Relaxed surfaces of Fe3Al2Si3 (P-1)

Miller indices refer to the conventional cell with roughly a = 4.7 Å, b = 6.3 Å, c = 7.5 Å, alpha = 101.4°, beta = 105.9°, gamma = 101.2°. A slab's termination, or an adsorbate's site, needn't be the most stable one. Unless it was free, the lattice is the bulk crystal's, which may come from another functional.

A (010) slab (8 Al, 12 Fe and 12 Si atoms), relaxed in r2SCAN+rVV10:
32
Lattice="4.5531 0 0 2.1302 7.0649 0 0 0 24.9465" pbc="T T F"
Si 2.37 3.727 7.216
Al 1.072 1.395 7.291
Al 5.527 6.386 7.479
Fe 3.352 1.67 7.633
Fe 4.621 4.079 7.901
Si 3.362 5.421 9.148
Si 4.521 2.447 9.437
Fe 2.314 3.295 9.448
Si 2.319 0.921 9.558
Fe 4.572 0.116 9.679
Si 5.641 5.08 9.811
Fe 4.517 6.364 11.258
Fe 3.532 1.816 11.392
Al 1.281 2.515 11.468
Al 3.309 4.241 11.576
Si 2.245 6.99 11.959
Si 5.542 5.135 12.987
Al 2.348 0.819 13.371
Al 4.376 2.546 13.478
Fe 2.125 3.244 13.554
Fe 3.27 5.761 13.688
Si 2.146 7.045 15.136
Fe 5.638 4.945 15.268
Si 3.338 4.139 15.388
Fe 3.343 1.765 15.499
Si 1.136 2.613 15.509
Si 4.425 6.704 15.798
Fe 1.036 0.982 17.046
Fe 2.305 3.39 17.313
Al 2.26 5.74 17.467
Si 3.287 1.333 17.731
Al 4.585 3.665 17.656

A (10-1) slab (12 Al, 18 Fe and 18 Si atoms), relaxed in r2SCAN+rVV10:
48
Lattice="6.2591 0 0 -2.349 7.0898 0 0 0 25.9351" pbc="T T F"
Al 0.131 6.306 7.108
Si 0.102 0.448 7.432
Fe 1.315 2.41 7.353
Si -0.524 3.589 7.469
Al 3.65 1.671 7.758
Si 2.361 4.388 7.814
Fe 4.47 5.31 8.148
Fe 2.135 6.593 8.305
Fe 1.814 0.499 9.055
Fe -0.491 1.815 9.263
Si 1.64 2.737 9.563
Al 0.363 5.425 9.612
Si 4.695 3.658 9.696
Si 3.816 6.68 9.935
Al 3.827 0.782 10.24
Fe 2.761 4.658 10.297
Al 1.634 0.453 11.419
Fe 0.353 3.739 11.381
Si 5.546 1.711 11.698
Si 4.642 4.71 11.846
Al 2.755 2.93 12.021
Si 1.468 5.653 12.141
Fe 3.562 6.552 12.411
Fe 3.635 0.774 12.644
Fe 0.951 1.783 13.291
Fe 4.935 3.095 13.524
Si 0.77 3.995 13.794
Al -0.518 6.717 13.914
Si 3.854 4.938 14.089
Si 5.3 0.847 14.237
Al 2.953 2.104 14.516
Fe 1.885 5.908 14.554
Fe -0.523 4.989 15.638
Al 0.759 1.776 15.695
Si 4.681 2.968 16
Si 3.801 5.989 16.239
Al 1.875 4.223 16.323
Si 0.598 6.911 16.372
Fe 5.077 0.742 16.672
Fe 2.773 2.059 16.88
Fe 0.102 3.054 17.63
Fe 4.026 4.337 17.787
Si -0.123 5.26 18.121
Al 0.936 0.887 18.177
Si 4.484 2.11 18.503
Si 2.761 6.059 18.466
Fe 3.272 0.148 18.582
Al 2.107 3.342 18.827

A (011) slab (12 Al, 18 Fe and 18 Si atoms), relaxed in r2SCAN+rVV10:
48
Lattice="4.5531 0 0 0.9805 10.5641 0 0 0 25.3543" pbc="T T F"
Al 3.456 8.126 7.161
Si 2.409 4.033 7.319
Si 1.115 9.691 7.649
Al 1.173 6.295 7.702
Fe 4.702 3.758 7.836
Fe 3.373 10.392 8.036
Si 1.24 1.771 8.138
Fe 3.463 5.903 8.177
Si 3.516 1.868 8.823
Fe 2.092 8.228 9.18
Fe 2.449 3.75 9.614
Al 4.392 7.608 9.576
Fe 0.15 0.145 9.672
Si 4.653 4.65 9.834
Si 3.33 9.978 10.181
Al 2.307 6.173 10.357
Al 1.219 2.118 10.931
Si 1.145 8.89 11.202
Si 3.424 3.644 11.68
Fe 3.364 8.182 11.705
Al 3.677 0.751 11.752
Fe 1.167 4.62 11.89
Fe 1.382 0.028 12.173
Si 4.603 6.496 12.386
Si 2.327 6.496 12.968
Fe 4.568 2.401 13.181
Fe 1.21 8.372 13.464
Al 2.272 1.677 13.602
Fe 3.566 4.811 13.649
Si 3.506 9.349 13.674
Si 1.232 4.102 14.153
Al 0.178 0.31 14.423
Al 4.623 6.819 14.997
Si 3.6 3.015 15.174
Si 2.277 8.342 15.52
Fe 1.247 2.284 15.682
Fe 4.481 9.242 15.74
Al 2.538 5.385 15.779
Fe 4.839 4.765 16.174
Si 2.433 0.56 16.532
Si 0.157 0.657 17.216
Fe 3.467 7.089 17.178
Fe 3.557 2.6 17.318
Fe 2.228 9.234 17.519
Si 1.262 3.301 17.705
Al 1.204 6.697 17.652
Si 4.521 8.959 18.036
Al 3.474 4.867 18.193

A (10-2) slab (16 Al, 24 Fe and 24 Si atoms), relaxed in r2SCAN+rVV10:
64
Lattice="6.2591 0 0 3.0737 9.4037 0 0 0 27.0326" pbc="T T F"
Al 3.823 1.219 7.256
Si 3.167 9.265 7.507
Al 5.57 7.874 7.678
Si 4.637 3.644 7.937
Si 1.743 2.922 8.22
Fe 2.841 4.87 8.215
Fe 5.857 1.923 8.467
Fe 1.887 0.652 8.622
Fe 7.543 8.785 8.581
Si 7.731 6.579 9.032
Fe 3.611 7.554 8.987
Si 4.774 5.655 9.191
Fe 6.715 4.54 9.417
Al 3.9 1.327 9.834
Si 6.221 0.154 9.993
Al 5.752 8.358 10.256
Al 2.871 4.196 10.399
Si 5.527 2.971 10.593
Al 1.609 1.783 10.768
Si 3.867 6.825 11.162
Fe 8.179 7.971 11.219
Si 7.075 5.912 11.356
Fe 4.97 4.992 11.603
Fe 3.643 2.486 11.869
Fe 7.239 3.701 11.973
Fe 5.929 1.212 12.191
Si 3.826 0.289 12.41
Fe 5.766 7.651 12.588
Si 3.812 8.73 12.581
Al 2.998 4.477 12.989
Si 5.332 3.267 13.222
Al 1.83 2.03 13.471
Al 8.179 7.253 13.562
Si 4.678 6.016 13.811
Al 7.011 4.806 14.044
Fe 4.243 1.632 14.444
Si 6.197 0.553 14.451
Si 6.183 8.994 14.623
Fe 4.08 8.071 14.841
Fe 2.77 5.581 15.06
Fe 6.367 6.797 15.163
Fe 5.039 4.291 15.43
Si 2.934 3.371 15.677
Fe 1.83 1.311 15.814
Si 6.142 2.458 15.871
Al 8.401 7.5 16.264
Si 4.483 6.312 16.44
Al 7.138 5.087 16.634
Al 4.257 0.924 16.777
Si 3.788 9.129 17.04
Al 6.109 7.956 17.198
Fe 3.294 4.743 17.615
Si 5.235 3.628 17.841
Fe 6.398 1.729 18.045
Si 2.278 2.704 18.001
Fe 8.122 8.631 18.411
Fe 2.466 0.498 18.451
Fe 4.152 7.359 18.565
Fe 7.168 4.413 18.818
Si 8.266 6.361 18.813
Si 5.372 5.639 19.096
Al 4.439 1.409 19.355
Si 0.583 0.018 19.526
Al 6.186 8.064 19.777

A (010) slab (12 Al, 18 Fe and 18 Si atoms), relaxed in r2SCAN+rVV10 with the first 20 atoms held:
48
Lattice="4.5531 0 0 2.1302 7.0649 0 0 0 30.8633" pbc="T T F"
Al 3.343 4.209 11.617
Si 2.232 6.991 11.96
Si 5.555 5.134 12.987
Al 2.314 0.851 13.33
Al 4.401 2.466 13.507
Fe 2.129 3.239 13.55
Fe 3.293 5.806 13.707
Si 0.052 0.002 15.183
Si 3.341 4.13 15.297
Fe 5.676 4.97 15.266
Fe 3.384 1.777 15.597
Si 1.166 2.617 15.567
Si 4.456 6.746 15.68
Fe 1.214 0.941 17.157
Fe 2.378 3.508 17.314
Al 4.659 4.281 17.356
Al 2.193 5.896 17.533
Si 3.506 1.613 17.876
Si 4.405 6.821 18.904
Al 1.165 2.538 19.247
Si 2.363 3.716 7.221
Al 1.063 1.379 7.292
Al 5.511 6.372 7.483
Fe 3.341 1.655 7.636
Fe 4.612 4.068 7.908
Si 3.358 5.405 9.171
Si 4.513 2.428 9.435
Fe 2.312 3.285 9.451
Si 2.307 0.914 9.569
Fe 4.562 0.101 9.688
Si 5.639 5.068 9.81
Fe 4.515 6.347 11.265
Fe 3.528 1.812 11.406
Al 1.271 2.558 11.463
Al 3.236 4.19 19.401
Fe 5.533 4.935 19.457
Fe 4.546 0.4 19.598
Si 3.421 1.68 21.053
Fe 4.498 6.646 21.176
Si 2.2 5.833 21.294
Fe 2.196 3.463 21.412
Si 4.547 4.319 21.428
Si 1.149 1.343 21.693
Fe 4.449 2.679 22.955
Fe 5.719 5.092 23.227
Al 3.55 0.375 23.381
Si 2.145 3.032 23.643
Al 3.444 5.368 23.571

A (10-1) slab (20 Al, 30 Fe and 30 Si atoms), relaxed in r2SCAN+rVV10 with the first 32 atoms held:
80
Lattice="6.2591 0 0 -2.349 7.0898 0 0 0 34.513" pbc="T T F"
Fe 0.956 1.781 13.3
Fe 4.942 3.097 13.532
Si 0.77 3.993 13.8
Al -0.508 6.721 13.917
Si 3.847 4.92 14.07
Si 5.299 0.856 14.224
Al 2.964 2.103 14.522
Fe 1.908 5.913 14.576
Fe -0.507 5.013 15.648
Al 0.786 1.734 15.702
Si 4.71 2.981 16
Si 3.813 6.006 16.154
Al 1.909 4.205 16.307
Si 0.631 6.933 16.424
Fe 5.068 0.74 16.692
Fe 2.794 2.055 16.924
Fe 0.12 3.06 17.589
Fe 4.105 4.375 17.821
Si -0.066 5.272 18.089
Al 1.005 0.91 18.206
Si 3.011 6.199 18.359
Si 4.463 2.135 18.513
Al 2.128 3.382 18.811
Fe 3.42 0.102 18.865
Fe -1.343 6.292 19.937
Al -0.051 3.013 19.991
Si 3.874 4.26 20.289
Si 5.326 0.195 20.443
Al 1.072 5.484 20.596
Si 2.143 1.122 20.713
Fe 4.231 2.019 20.981
Fe 1.958 3.334 21.213
Al 0.127 6.313 7.108
Si 0.101 0.451 7.435
Fe 1.313 2.412 7.353
Si -0.522 3.593 7.466
Al 3.648 1.671 7.76
Si 2.359 4.389 7.814
Fe 4.469 5.311 8.146
Fe 2.133 6.595 8.306
Fe 1.812 0.499 9.062
Fe -0.492 1.817 9.267
Si 1.64 2.736 9.563
Al 0.361 5.424 9.612
Si 4.689 3.657 9.688
Si 3.814 6.68 9.934
Al 3.826 0.782 10.243
Fe 2.761 4.658 10.301
Al 1.634 0.45 11.422
Fe 0.355 3.741 11.391
Si 5.55 1.71 11.697
Si 4.647 4.714 11.836
Al 2.756 2.926 12.017
Si 1.47 5.653 12.143
Fe 3.56 6.549 12.411
Fe 3.636 0.774 12.65
Fe -0.722 4.341 21.863
Fe 3.264 5.656 22.102
Si -0.905 6.552 22.37
Al 0.158 2.19 22.496
Si 4.526 0.402 22.677
Si 3.622 3.405 22.816
Fe 2.558 1.374 23.122
Al 1.28 4.666 23.091
Fe 0.153 0.458 24.212
Al -0.913 4.334 24.27
Si 3.009 5.525 24.579
Si 4.484 1.459 24.825
Al 0.204 6.781 24.901
Si 1.274 2.379 24.95
Fe 3.406 3.299 25.246
Fe 1.101 4.617 25.451
Fe -1.569 5.61 26.207
Fe 2.355 6.894 26.367
Si 0.555 0.726 26.699
Al -0.735 3.445 26.753
Si 3.436 1.522 27.047
Si 2.813 4.665 27.078
Fe 1.601 2.704 27.16
Al 0.437 5.893 27.405
